Relaxed structures from a DFT study of Pb on In's site in InAl7N8 (Cm)

They can include metastable forms and reference structures, such as a clean host or a free molecule. Learned potentials proposed many of the starting structures, and made any amorphous part.

A periodic cell (Al28In3N32Pb, charge +1), relaxed in r2SCAN:
64
Lattice="-5.0701 6.3149 5.4776 5.0701 6.3149 -5.4776 -5.1002 6.3149 -5.4806" pbc="T T T"
Al -0.024 11.032 -8.176
N -0.741 9.474 -7.452
Al -2.626 9.472 -7.307
Al -2.518 12.631 -7.303
N -0.595 12.628 -7.296
Al -2.623 15.787 -7.305
N -2.96 6.314 -5.467
Al -5.111 9.496 -5.453
N -3.168 9.47 -5.452
In -0.006 9.477 -5.497
N 2.108 9.473 -5.469
In -5.086 12.628 -5.487
N -2.977 12.629 -5.474
Al -5.11 15.76 -5.452
Al -0.022 6.316 -5.441
N 1.934 6.317 -5.448
Al -0.032 12.631 -5.441
N -3.167 15.791 -5.45
N -0.663 7.783 -4.471
Al -2.53 7.916 -4.508
Al 2.503 7.903 -4.513
N -5.763 8.015 -4.46
N -5.757 10.938 -4.467
Al -2.552 11.055 -4.525
N -0.674 11.163 -4.47
Al -2.551 14.203 -4.525
N -5.757 14.318 -4.466
N -5.76 17.243 -4.46
N -3.188 4.717 -2.714
Al -0.019 4.758 -2.722
N 1.896 4.755 -2.71
Al -5.094 7.909 -2.699
N -3.186 7.911 -2.714
Al -0.02 7.873 -2.722
N 1.894 7.877 -2.707
Al -5.103 11.032 -2.728
N -3.188 11.032 -2.714
Al -0.008 11.045 -2.746
Al -5.102 14.227 -2.727
N -3.188 14.229 -2.715
N -0.721 6.315 -1.962
N -5.808 9.469 -1.974
N -0.726 12.629 -1.985
Al -7.565 12.629 -1.852
Al -2.502 3.155 -1.823
N -0.58 3.157 -1.814
Al -2.605 6.314 -1.822
Al -2.501 9.474 -1.824
N -0.579 9.476 -1.814
N -5.656 12.63 -1.811
Al -2.644 12.631 -1.834
N -3.153 6.314 0.028
In -5.072 9.469 -0.019
N -2.959 9.472 0.008
Al -2.535 4.738 0.953
N -5.742 7.783 1.01
Al -2.534 7.892 0.952
Al -7.598 11.028 0.971
Al -2.565 11.044 0.961
N -5.73 11.163 1.005
Al -5.079 7.901 2.735
N -3.172 4.757 2.769
N -3.172 7.871 2.767
Pb -5.061 6.316 5.465

A periodic cell (Al28In3N32Pb, charge -1), relaxed in r2SCAN:
64
Lattice="-5.0701 6.3149 5.4776 5.0701 6.3149 -5.4776 -5.1002 6.3149 -5.4806" pbc="T T T"
Al -0.059 11.027 -8.205
N -0.746 9.454 -7.437
Al -2.632 9.456 -7.299
Al -2.515 12.629 -7.29
N -0.598 12.63 -7.29
Al -2.632 15.803 -7.299
In 0.014 9.49 -5.505
N 2.103 9.484 -5.481
In -5.094 12.628 -5.477
N -2.986 12.63 -5.461
Al -0.278 6.314 -5.431
N 1.831 6.314 -5.45
N -3.177 9.451 -5.443
Al -0.038 12.631 -5.446
N -3.177 15.809 -5.443
Al -2.457 7.906 -4.512
Al 2.462 7.875 -4.524
N -5.763 10.938 -4.485
Al -2.55 11.046 -4.524
N -0.674 11.162 -4.492
Al -2.549 14.214 -4.524
N -5.763 14.321 -4.485
N -0.585 7.875 -4.394
N -5.86 8.052 -4.42
N -5.86 17.207 -4.42
Al -5.093 11.021 -2.755
Al -5.093 14.237 -2.755
N -3.197 4.724 -2.728
Al 0.005 4.736 -2.675
N 1.899 4.753 -2.671
Al -5.129 7.918 -2.727
N -3.197 7.905 -2.728
Al 0.004 7.893 -2.676
N 1.899 7.877 -2.671
N -3.198 11.003 -2.731
Al -0.053 11.083 -2.735
N -3.198 14.258 -2.731
N -0.859 12.63 -2.075
N -0.726 6.314 -1.952
N -5.817 9.49 -1.957
Al -7.509 12.63 -1.859
N -5.594 12.629 -1.932
N -0.586 3.14 -1.798
Al -2.505 3.16 -1.828
Al -2.618 6.315 -1.834
Al -2.504 9.47 -1.83
N -0.585 9.49 -1.798
Al -2.699 12.63 -1.82
N -3.156 6.315 0.023
In -5.056 9.455 -0.028
N -2.967 9.461 -0.006
Pb -10.025 12.63 -0.042
N -7.42 12.63 -0.008
Al -0.047 3.134 0.051
Al -0.047 9.496 0.051
Al -2.538 4.732 0.952
N -5.744 7.785 0.986
Al -2.539 7.898 0.951
Al -7.527 11.039 0.965
Al -2.608 11.068 0.953
N -5.655 11.068 1.085
Al -5.122 7.862 2.743
N -3.187 4.767 2.761
N -3.186 7.863 2.761

A periodic cell (Al28In3N32Pb, atomic moments summing to 0.8 μB), relaxed in r2SCAN:
64
Lattice="-5.0701 6.3149 5.4776 5.0701 6.3149 -5.4776 -5.1002 6.3149 -5.4806" pbc="T T T"
Al -0.037 11.024 -8.181
N -0.744 9.461 -7.433
Al -2.629 9.464 -7.3
Al -2.518 12.63 -7.297
N -0.598 12.63 -7.296
Al -2.63 15.795 -7.3
N -2.752 6.315 -5.463
N 1.911 6.315 -5.452
In 0.007 9.471 -5.497
N 2.107 9.478 -5.473
In -5.088 12.629 -5.486
N -2.979 12.63 -5.467
Al -0.056 6.315 -5.434
Al -5.127 9.481 -5.438
N -3.172 9.462 -5.445
Al -0.039 12.63 -5.447
Al -5.127 15.778 -5.438
N -3.172 15.798 -5.445
Al -2.498 7.91 -4.506
Al 2.501 7.899 -4.513
N -5.76 10.949 -4.471
Al -2.549 11.049 -4.527
N -0.671 11.151 -4.492
Al -2.548 14.21 -4.527
N -5.76 14.31 -4.471
N -0.627 7.803 -4.447
N -5.804 8.06 -4.42
N -5.804 17.2 -4.42
Al -0.029 11.059 -2.751
N -3.188 4.718 -2.715
Al -0.011 4.752 -2.704
N 1.895 4.752 -2.693
Al -5.107 7.92 -2.704
N -3.188 7.912 -2.715
Al -0.011 7.878 -2.704
N 1.895 7.877 -2.693
Al -5.104 11.028 -2.734
N -3.201 11.016 -2.724
Al -5.104 14.231 -2.733
N -3.201 14.243 -2.724
N -0.81 12.63 -2.099
N -0.724 6.315 -1.956
N -5.815 9.484 -1.956
Al -2.504 3.156 -1.825
N -0.582 3.151 -1.811
Al -2.611 6.315 -1.826
Al -2.504 9.474 -1.824
N -0.582 9.479 -1.811
Al -7.545 12.63 -1.845
N -5.631 12.63 -1.834
Al -2.666 12.63 -1.846
N -3.159 6.315 0.025
In -5.063 9.473 -0.019
N -2.963 9.466 0.004
Pb -10.113 12.63 -0.047
Al -2.536 4.739 0.952
N -5.741 7.794 0.985
Al -2.536 7.891 0.952
Al -7.569 11.034 0.971
Al -2.569 11.045 0.965
N -5.697 11.142 1.03
Al -5.099 7.885 2.726
N -3.178 4.762 2.765
N -3.178 7.867 2.765

A periodic cell (Al56In7N64Pb, charge +1), relaxed in r2SCAN:
128
Lattice="-10.1702 -6.3149 -0.003 10.1702 -6.3149 0.003 0.0301 -6.3149 10.9582" pbc="T T T"
N -2.965 -9.47 0.008
N 1.93 -9.475 0.03
Al -0.013 -9.442 0.027
Pb -10.166 -6.313 -0.002
N -8.031 -6.315 0.009
Al -5.09 -6.314 0.037
N -3.149 -6.315 0.027
In 0.011 -6.315 -0.001
N 2.124 -6.315 0.01
Al 5.055 -6.314 0.039
N 7.025 -6.315 0.031
N -2.965 -3.16 0.008
Al -0.013 -3.189 0.027
N 1.929 -3.154 0.029
Al -2.577 -11.039 0.965
Al 2.57 -11.027 0.975
N -0.67 -10.917 1.027
N -0.656 -8.007 1.018
Al -7.598 -7.917 0.972
Al -2.535 -7.891 0.96
Al 2.555 -7.888 0.963
Al 7.593 -7.905 0.968
N -5.737 -7.776 1.013
N 4.434 -7.783 1.016
N -5.738 -4.853 1.013
N 4.433 -4.846 1.016
Al -2.536 -4.738 0.96
Al 2.554 -4.741 0.963
N -0.657 -4.623 1.019
N -0.669 -1.712 1.026
N -3.178 -11.068 2.768
Al 0 -11.027 2.789
N 1.907 -11.033 2.764
N -8.263 -7.911 2.761
Al -5.088 -7.874 2.76
N -3.176 -7.875 2.764
Al -0.005 -7.907 2.76
N 1.909 -7.911 2.767
Al 5.074 -7.876 2.763
N 6.992 -7.877 2.771
Al 10.17 -7.917 2.792
Al -5.089 -4.755 2.76
N -3.176 -4.754 2.764
Al 5.074 -4.753 2.763
Al -0.005 -4.722 2.761
N 1.91 -4.718 2.767
N -0.71 -9.47 3.522
N -5.793 -6.314 3.522
N 4.378 -6.314 3.527
N -0.71 -3.158 3.522
Al -2.496 -12.629 3.658
N -0.57 -12.629 3.662
Al 2.495 -12.63 3.66
Al -7.572 -9.477 3.657
N -5.654 -9.471 3.664
Al -2.601 -9.468 3.656
Al 2.598 -9.467 3.66
N 4.516 -9.473 3.667
Al 7.57 -9.476 3.66
Al -2.491 -6.314 3.655
N -0.568 -6.314 3.667
Al 2.49 -6.314 3.658
In -5.06 -12.63 5.479
N -2.948 -12.63 5.486
Al -0.005 -12.629 5.523
N 1.945 -12.63 5.506
In -10.149 -9.473 5.476
N -8.038 -9.473 5.484
Al -5.091 -9.471 5.517
N -3.139 -9.472 5.506
In 0.022 -9.471 5.479
N 2.133 -9.471 5.487
Al 5.079 -9.473 5.519
N 7.031 -9.472 5.509
In -5.063 -6.315 5.477
N -2.952 -6.315 5.485
Al -0.008 -6.314 5.514
N 1.943 -6.315 5.51
Al -2.521 -14.207 6.436
Al 2.564 -14.21 6.436
Al -2.521 -11.052 6.436
Al 7.643 -11.052 6.434
Al -7.601 -11.05 6.429
Al 2.565 -11.049 6.436
Al -2.527 -7.892 6.431
Al 2.569 -7.894 6.432
N -0.642 -14.096 6.495
N -0.642 -11.162 6.496
N -5.726 -10.938 6.495
N 4.442 -10.938 6.496
N -5.729 -8.006 6.493
N 4.444 -8.006 6.498
N -0.647 -7.777 6.495
N -0.647 -4.852 6.496
Al 0.017 -17.359 8.216
N -3.157 -14.226 8.245
Al 0.012 -14.185 8.235
N 1.927 -14.192 8.246
N -8.247 -11.073 8.245
Al 0.012 -11.074 8.235
N 1.926 -11.067 8.246
Al -5.069 -11.03 8.234
N -3.157 -11.034 8.245
Al 5.09 -11.031 8.235
N 7.009 -11.032 8.246
Al -5.081 -7.914 8.232
N -3.162 -7.913 8.243
Al 0.017 -7.902 8.215
N 1.923 -7.872 8.249
Al 5.101 -7.914 8.236
N -0.688 -12.63 9.005
N -5.776 -9.474 9.002
N 4.394 -9.47 9.005
N -0.702 -6.316 8.982
Al -2.479 -15.785 9.133
N -0.553 -15.79 9.147
Al 2.51 -15.785 9.131
Al -7.535 -12.63 9.105
N -5.633 -12.629 9.146
Al -2.576 -12.63 9.132
Al 2.612 -12.63 9.134
N 4.536 -12.629 9.147
Al 7.546 -12.63 9.125
Al -2.479 -9.475 9.133
N -0.553 -9.47 9.147
Al 2.511 -9.475 9.131
In -5.047 -15.785 10.952
In -5.047 -9.474 10.952

A periodic cell (Al56In7N64Pb, charge -1), relaxed in r2SCAN:
128
Lattice="-10.1702 -6.3149 -0.003 10.1702 -6.3149 0.003 0.0301 -6.3149 10.9582" pbc="T T T"
N -2.974 -9.477 -0.001
N 1.916 -9.485 0.037
Al -5.353 -6.315 0.045
N -3.21 -6.315 0.032
In -0.021 -6.315 0
N 2.096 -6.315 0.012
Al 5.032 -6.315 0.047
N 6.97 -6.315 0.031
N -2.974 -3.154 0
N 1.916 -3.145 0.037
Al -0.053 -9.482 0.054
Al -0.053 -3.148 0.054
Al -2.569 -11.053 0.961
Al 2.638 -11.038 0.97
N -0.683 -8.001 1.018
Al -7.533 -7.907 0.967
Al -2.579 -7.881 0.951
Al 2.527 -7.897 0.958
Al 7.601 -7.892 0.964
N 4.402 -7.778 1.022
N 4.402 -4.852 1.023
Al -2.579 -4.749 0.951
Al 2.527 -4.733 0.958
N -0.683 -4.629 1.018
N -0.737 -10.893 1.063
N -5.658 -7.872 1.08
N -5.658 -4.757 1.08
N -0.737 -1.737 1.063
N -3.205 -11.071 2.776
Al 5.113 -11.055 2.797
Al -0.019 -11.034 2.756
N 1.907 -11.039 2.757
N -8.264 -7.906 2.754
Al -5.057 -7.89 2.794
N -3.154 -7.877 2.793
Al -0.026 -7.916 2.757
N 1.893 -7.915 2.768
Al 5.056 -7.877 2.765
N 6.965 -7.874 2.78
Al 10.151 -7.91 2.759
N -3.154 -4.753 2.793
Al 5.056 -4.753 2.765
Al -0.027 -4.714 2.757
N 1.893 -4.715 2.768
N -0.707 -9.476 3.536
N -5.786 -6.315 3.528
N 4.355 -6.315 3.529
N -0.708 -3.153 3.536
Al -2.505 -12.63 3.654
N -0.58 -12.63 3.673
Al 2.491 -12.63 3.65
Al -7.584 -9.468 3.653
N -5.664 -9.478 3.685
Al -2.592 -9.481 3.658
Al 2.586 -9.477 3.656
N 4.506 -9.467 3.688
Al 7.578 -9.464 3.661
Al -2.482 -6.315 3.67
N -0.568 -6.315 3.67
Al 2.47 -6.315 3.654
In 0.019 -15.784 5.482
N -2.959 -12.63 5.489
Al -0.015 -12.63 5.517
N 1.937 -12.63 5.507
In 5.101 -12.63 5.491
N -8.044 -9.47 5.485
Al -5.099 -9.472 5.518
N -3.147 -9.472 5.51
In 0.019 -9.477 5.482
N 2.127 -9.475 5.488
Al 5.071 -9.472 5.521
N 7.024 -9.472 5.513
N -2.959 -6.315 5.499
Al -0.017 -6.315 5.518
N 1.935 -6.315 5.508
In 5.099 -6.316 5.479
Al -2.522 -14.207 6.437
Al 2.548 -14.21 6.441
Al -2.523 -11.052 6.437
Al 7.64 -11.052 6.45
Al -7.614 -11.049 6.435
Al 2.548 -11.049 6.44
Al -2.53 -7.892 6.446
Al 2.556 -7.896 6.438
N -0.646 -14.093 6.497
N -0.647 -11.166 6.498
N -5.736 -10.933 6.482
N 4.425 -10.939 6.496
N -5.746 -8.006 6.493
N 4.434 -8.012 6.486
N -0.651 -7.79 6.48
N -0.652 -4.84 6.481
N -3.151 -14.24 8.236
Al -0.013 -14.191 8.246
N 1.906 -14.194 8.249
Al 5.063 -14.234 8.239
N -8.262 -11.081 8.239
Al -0.014 -11.069 8.246
N 1.906 -11.066 8.249
Al -5.058 -11.027 8.213
N -3.151 -11.02 8.237
Al 5.063 -11.026 8.239
N 6.966 -11.021 8.244
N -3.205 -7.924 8.241
Al -0.018 -7.861 8.232
N 1.908 -7.865 8.242
Al 5.112 -7.919 8.216
Al -0.019 -4.77 8.232
N -0.817 -6.315 8.89
N -5.569 -12.63 9.037
N -0.72 -12.63 9.004
N -5.802 -9.485 8.994
N 4.368 -9.461 8.997
Al -2.484 -15.795 9.134
N -0.563 -15.795 9.146
Al 2.48 -15.802 9.14
Al -7.485 -12.63 9.101
Al 2.585 -12.63 9.14
N 4.505 -12.63 9.146
Al 7.53 -12.63 9.127
Al -2.484 -9.465 9.134
N -0.564 -9.465 9.146
Al 2.48 -9.458 9.14
Al -2.629 -12.63 9.156
In 5.131 -15.76 10.938
Pb -9.976 -12.63 10.918
In 5.13 -9.5 10.939
N -7.424 -12.63 10.952

A periodic cell (Al56In7N64Pb, atomic moments summing to 0.7 μB), relaxed in r2SCAN:
128
Lattice="-10.1702 -6.3149 -0.003 10.1702 -6.3149 0.003 0.0301 -6.3149 10.9582" pbc="T T T"
N -2.968 -9.472 0.001
Al -0.025 -9.461 0.04
N 1.931 -9.478 0.032
N -7.852 -6.315 0.013
Al -5.12 -6.315 0.04
N -3.158 -6.315 0.025
N 2.12 -6.315 0.008
Al 5.054 -6.315 0.039
N 7.009 -6.315 0.026
N -2.968 -3.159 0.001
Al -0.025 -3.168 0.04
N 1.93 -3.151 0.032
Al -2.562 -11.044 0.963
Al 2.599 -11.038 0.972
N -0.659 -7.999 1.016
Al -7.571 -7.907 0.969
Al -2.541 -7.894 0.956
Al 2.547 -7.893 0.959
Al 7.607 -7.901 0.966
N -5.701 -7.801 1.029
N 4.425 -7.78 1.017
N -5.701 -4.828 1.03
N 4.425 -4.849 1.017
Al -2.541 -4.736 0.956
Al 2.547 -4.737 0.959
N -0.659 -4.63 1.016
N -0.698 -10.886 1.058
N -0.699 -1.743 1.058
N -3.187 -11.07 2.771
Al -0.003 -11.028 2.775
N 1.914 -11.035 2.764
N -8.257 -7.91 2.761
Al -5.072 -7.88 2.768
N -3.162 -7.876 2.772
Al -0.009 -7.911 2.759
N 1.908 -7.913 2.766
Al 5.071 -7.875 2.762
N 6.983 -7.875 2.774
Al 10.167 -7.917 2.778
N -3.162 -4.754 2.772
Al 5.071 -4.755 2.762
Al -5.072 -4.75 2.768
Al -0.009 -4.718 2.759
N 1.908 -4.717 2.766
N -0.705 -9.47 3.531
N -5.783 -6.315 3.523
N 4.37 -6.315 3.527
N -0.705 -3.159 3.53
Al -2.495 -12.63 3.655
N -0.57 -12.629 3.667
Al 2.499 -12.63 3.655
Al -7.573 -9.473 3.654
N -5.654 -9.473 3.667
Al -2.592 -9.475 3.656
Al 2.597 -9.472 3.658
N 4.516 -9.471 3.67
Al 7.577 -9.47 3.659
Al -2.483 -6.315 3.659
N -0.565 -6.315 3.664
Al 2.482 -6.315 3.656
In -5.061 -12.63 5.475
N -2.95 -12.63 5.486
Al -0.006 -12.63 5.518
N 1.944 -12.63 5.506
In -10.142 -9.468 5.472
N -8.033 -9.473 5.484
Al -5.093 -9.472 5.515
N -3.142 -9.476 5.506
In 0.029 -9.478 5.476
N 2.138 -9.472 5.488
Al 5.078 -9.472 5.518
N 7.029 -9.469 5.509
In -5.061 -6.315 5.481
N -2.951 -6.315 5.489
Al -0.008 -6.315 5.512
N 1.944 -6.315 5.509
Al -2.517 -14.207 6.434
Al 2.562 -14.21 6.435
Al -7.604 -11.051 6.433
Al -2.517 -11.053 6.434
Al 2.562 -11.049 6.435
Al 7.647 -11.05 6.437
Al -2.523 -7.895 6.434
Al 2.566 -7.894 6.436
N -0.639 -14.095 6.494
N -0.639 -11.165 6.495
N -5.726 -10.938 6.491
N 4.437 -10.938 6.493
N -5.733 -8.007 6.49
N 4.444 -8.007 6.494
N -0.644 -7.79 6.474
N -0.644 -4.84 6.475
N -3.153 -14.23 8.239
Al 0.005 -14.191 8.237
N 1.921 -14.192 8.245
N -8.251 -11.077 8.242
Al 0.004 -11.069 8.238
N 1.92 -11.068 8.245
Al -5.064 -11.031 8.228
N -3.153 -11.03 8.24
Al 5.079 -11.026 8.234
N 6.986 -11.021 8.24
Al -5.091 -7.918 8.231
N -3.184 -7.924 8.236
Al 0.001 -7.881 8.212
N 1.92 -7.867 8.246
Al 5.106 -7.914 8.231
Al 0.001 -4.748 8.212
N -0.777 -6.315 8.877
N -0.694 -12.63 9.003
N -5.786 -9.479 8.998
N 4.384 -9.465 9.001
Al -2.479 -15.789 9.131
N -0.555 -15.792 9.144
Al 2.498 -15.793 9.133
Al -7.516 -12.63 9.116
N -5.605 -12.63 9.123
Al -2.585 -12.63 9.131
Al 2.605 -12.63 9.135
N 4.527 -12.63 9.144
Al 7.538 -12.63 9.111
Al -2.479 -9.47 9.131
N -0.555 -9.467 9.144
Al 2.497 -9.467 9.133
Pb -10.091 -12.63 10.917
In -5.044 -9.463 10.946
In 5.127 -9.482 10.948
In 0.038 -12.63 10.955

A periodic cell (Al28In3N32Pb, charge +1), relaxed in HSE06:
64
Lattice="-5.0701 6.3149 5.4776 5.0701 6.3149 -5.4776 -5.1002 6.3149 -5.4806" pbc="T T T"
Al -0.025 11.031 -8.177
N -0.732 9.474 -7.438
Al -2.621 9.473 -7.304
Al -2.52 12.629 -7.301
N -0.595 12.632 -7.302
Al -2.625 15.787 -7.306
N -2.97 6.316 -5.47
N 1.933 6.313 -5.451
Al -5.113 9.504 -5.451
In -0.002 9.474 -5.489
N 2.103 9.474 -5.47
In -5.089 12.631 -5.488
N -2.983 12.63 -5.472
Al -5.115 15.76 -5.452
N -3.171 15.792 -5.452
Al -0.026 6.313 -5.44
N -3.17 9.466 -5.45
Al -0.036 12.628 -5.442
N -0.656 7.785 -4.471
Al -2.525 7.915 -4.509
Al 2.504 7.903 -4.518
N -5.757 8.008 -4.467
N -5.755 10.948 -4.468
Al -2.55 11.055 -4.527
N -0.669 11.157 -4.471
Al -2.551 14.206 -4.527
N -5.755 14.314 -4.469
N -5.759 17.253 -4.466
N -3.186 4.719 -2.716
Al -0.019 4.758 -2.719
N 1.897 4.752 -2.709
Al -5.096 7.917 -2.699
N -3.186 7.912 -2.717
Al -0.018 7.87 -2.719
N 1.899 7.876 -2.711
Al -5.103 11.03 -2.727
N -3.187 11.03 -2.716
Al -0.01 11.044 -2.744
Al -5.103 14.229 -2.728
N -3.186 14.228 -2.715
N -0.718 6.314 -1.954
N -5.806 9.472 -1.961
N -0.722 12.631 -1.974
Al -7.565 12.631 -1.854
Al -2.501 3.156 -1.824
N -0.578 3.153 -1.814
Al -2.604 6.316 -1.822
Al -2.502 9.474 -1.822
N -0.579 9.474 -1.815
N -5.656 12.63 -1.813
Al -2.646 12.629 -1.838
N -3.156 6.316 0.026
In -5.075 9.471 -0.012
N -2.97 9.47 0.008
Pb -10.156 12.626 -0.016
Al -2.535 4.739 0.951
N -5.741 7.787 1.004
Al -2.534 7.891 0.952
Al -7.599 11.028 0.967
Al -2.568 11.039 0.963
N -5.73 11.158 1.007
Al -5.079 7.9 2.729
N -3.171 4.758 2.768
N -3.172 7.874 2.77

A periodic cell (Al28In3N32Pb, net moment 1 μB), relaxed in HSE06:
64
Lattice="-5.0701 6.3149 5.4776 5.0701 6.3149 -5.4776 -5.1002 6.3149 -5.4806" pbc="T T T"
Al -0.038 11.027 -8.187
N -0.741 9.464 -7.432
Al -2.629 9.466 -7.3
Al -2.517 12.63 -7.297
N -0.596 12.63 -7.295
Al -2.629 15.794 -7.3
N -2.774 6.315 -5.462
N 1.907 6.315 -5.45
In 0.006 9.473 -5.497
N 2.103 9.476 -5.474
In -5.085 12.63 -5.485
N -2.982 12.63 -5.466
Al -0.065 6.315 -5.434
Al -5.126 9.476 -5.438
N -3.17 9.463 -5.445
Al -0.038 12.63 -5.444
Al -5.126 15.783 -5.438
N -3.17 15.796 -5.445
Al -2.503 7.909 -4.507
Al 2.504 7.898 -4.514
N -5.757 10.949 -4.476
Al -2.548 11.05 -4.525
N -0.668 11.149 -4.49
Al -2.548 14.209 -4.525
N -5.757 14.311 -4.476
N -0.629 7.807 -4.448
N -5.796 8.038 -4.434
N -5.796 17.221 -4.433
N -3.188 4.719 -2.715
Al -0.011 4.752 -2.705
N 1.896 4.754 -2.695
Al -5.108 7.918 -2.71
N -3.188 7.911 -2.715
Al -0.011 7.878 -2.705
N 1.896 7.876 -2.695
Al -5.106 11.026 -2.735
N -3.201 11.017 -2.723
Al -0.029 11.063 -2.746
Al -5.106 14.233 -2.735
N -3.201 14.243 -2.723
N -0.805 12.63 -2.074
N -0.721 6.315 -1.951
N -5.811 9.481 -1.954
Al -2.504 3.156 -1.825
N -0.582 3.151 -1.811
Al -2.611 6.315 -1.826
Al -2.504 9.474 -1.825
N -0.582 9.479 -1.811
Al -7.549 12.63 -1.843
N -5.635 12.63 -1.837
Al -2.666 12.63 -1.844
Pb -10.108 12.63 -0.051
N -3.157 6.315 0.026
In -5.064 9.472 -0.019
N -2.967 9.468 0.004
Al -2.535 4.737 0.952
N -5.738 7.796 0.988
Al -2.535 7.893 0.951
Al -7.573 11.036 0.97
Al -2.567 11.047 0.964
N -5.699 11.137 1.029
Al -5.099 7.882 2.732
N -3.177 4.761 2.764
N -3.177 7.869 2.764

A periodic cell (Al28In3N32Pb, charge -1), relaxed in HSE06:
64
Lattice="-5.0701 6.3149 5.4776 5.0701 6.3149 -5.4776 -5.1002 6.3149 -5.4806" pbc="T T T"
Al -0.061 11.03 -8.212
N -0.744 9.459 -7.435
Al -2.632 9.457 -7.299
Al -2.516 12.63 -7.288
N -0.597 12.63 -7.289
Al -2.632 15.802 -7.299
In 0.012 9.492 -5.505
N 2.099 9.483 -5.484
In -5.091 12.63 -5.477
N -2.988 12.63 -5.458
Al -0.293 6.315 -5.431
N 1.828 6.315 -5.449
Al -5.146 9.441 -5.428
N -3.174 9.452 -5.443
Al -0.038 12.63 -5.443
Al -5.146 15.819 -5.428
N -3.174 15.808 -5.443
Al -2.461 7.902 -4.514
Al 2.462 7.875 -4.526
N -5.759 10.936 -4.491
Al -2.548 11.045 -4.522
N -0.671 11.158 -4.488
Al -2.548 14.214 -4.522
N -5.76 14.323 -4.491
N -0.586 7.881 -4.393
N -5.855 8.03 -4.433
N -5.855 17.23 -4.433
Al -5.095 11.019 -2.756
Al -5.095 14.24 -2.757
N -3.198 4.725 -2.728
Al 0.004 4.736 -2.674
N 1.9 4.754 -2.672
Al -5.131 7.914 -2.735
N -3.198 7.904 -2.728
Al 0.004 7.894 -2.674
N 1.9 7.876 -2.671
N -3.199 11.002 -2.729
Al -0.053 11.088 -2.728
N -3.199 14.258 -2.73
N -5.814 9.486 -1.958
N -0.853 12.63 -2.047
N -0.723 6.315 -1.947
Al -7.512 12.63 -1.861
N -5.595 12.63 -1.936
N -0.586 3.138 -1.796
Al -2.505 3.161 -1.83
Al -2.617 6.315 -1.834
Al -2.505 9.469 -1.83
N -0.586 9.492 -1.796
Al -2.7 12.63 -1.818
N -3.155 6.315 0.023
In -5.058 9.453 -0.027
N -2.971 9.462 -0.007
Pb -10.019 12.63 -0.041
N -7.427 12.63 -0.012
Al -2.537 4.73 0.95
Al -2.537 7.9 0.95
N -5.741 7.786 0.99
Al -7.531 11.043 0.964
Al -2.608 11.07 0.952
N -5.656 11.064 1.085
Al -5.123 7.857 2.749
N -3.186 4.764 2.758
N -3.186 7.865 2.758

A periodic cell (Al28In3N32Pb, charge +1), relaxed in DD-RSH-CAM:
64
Lattice="-5.0701 6.3149 5.4776 5.0701 6.3149 -5.4776 -5.1002 6.3149 -5.4806" pbc="T T T"
Al -0.026 11.031 -8.179
N -0.73 9.475 -7.441
Al -2.618 9.474 -7.305
Al -2.52 12.629 -7.3
N -0.595 12.632 -7.301
Al -2.623 15.786 -7.308
N -2.976 6.316 -5.471
N 1.933 6.313 -5.451
In -0.005 9.474 -5.487
N 2.103 9.473 -5.47
In -5.091 12.631 -5.488
N -2.983 12.63 -5.471
Al -5.115 15.762 -5.451
N -3.169 15.791 -5.452
Al -0.03 6.313 -5.439
Al -5.114 9.502 -5.449
N -3.167 9.467 -5.45
Al -0.036 12.628 -5.439
N -0.659 7.783 -4.47
Al -2.525 7.913 -4.509
Al 2.506 7.903 -4.518
N -5.756 8.006 -4.469
N -5.755 10.945 -4.467
Al -2.547 11.057 -4.527
N -0.669 11.159 -4.467
Al -2.549 14.204 -4.526
N -5.754 14.317 -4.469
N -5.758 17.255 -4.467
N -3.186 4.72 -2.716
Al -0.019 4.759 -2.721
N 1.897 4.752 -2.71
Al -5.096 7.917 -2.701
N -3.187 7.911 -2.717
Al -0.018 7.869 -2.721
N 1.899 7.876 -2.713
Al -5.103 11.029 -2.728
N -3.187 11.031 -2.716
Al -0.01 11.046 -2.743
Al -5.103 14.231 -2.729
N -3.186 14.227 -2.715
N -0.718 6.314 -1.957
N -5.805 9.471 -1.963
N -0.72 12.631 -1.97
Al -7.567 12.631 -1.853
Al -2.501 3.156 -1.823
N -0.579 3.153 -1.814
Al -2.603 6.316 -1.823
Al -2.502 9.474 -1.821
N -0.58 9.474 -1.816
N -5.658 12.63 -1.814
Al -2.644 12.629 -1.838
N -3.154 6.316 0.027
In -5.078 9.471 -0.011
N -2.97 9.471 0.008
Al -2.532 4.737 0.95
N -5.74 7.784 1.007
Al -2.532 7.894 0.952
Al -7.6 11.031 0.967
Al -2.566 11.039 0.963
N -5.733 11.16 1.009
Al -5.079 7.898 2.73
N -3.171 4.757 2.767
N -3.171 7.876 2.769
Pb -5.059 6.311 5.466
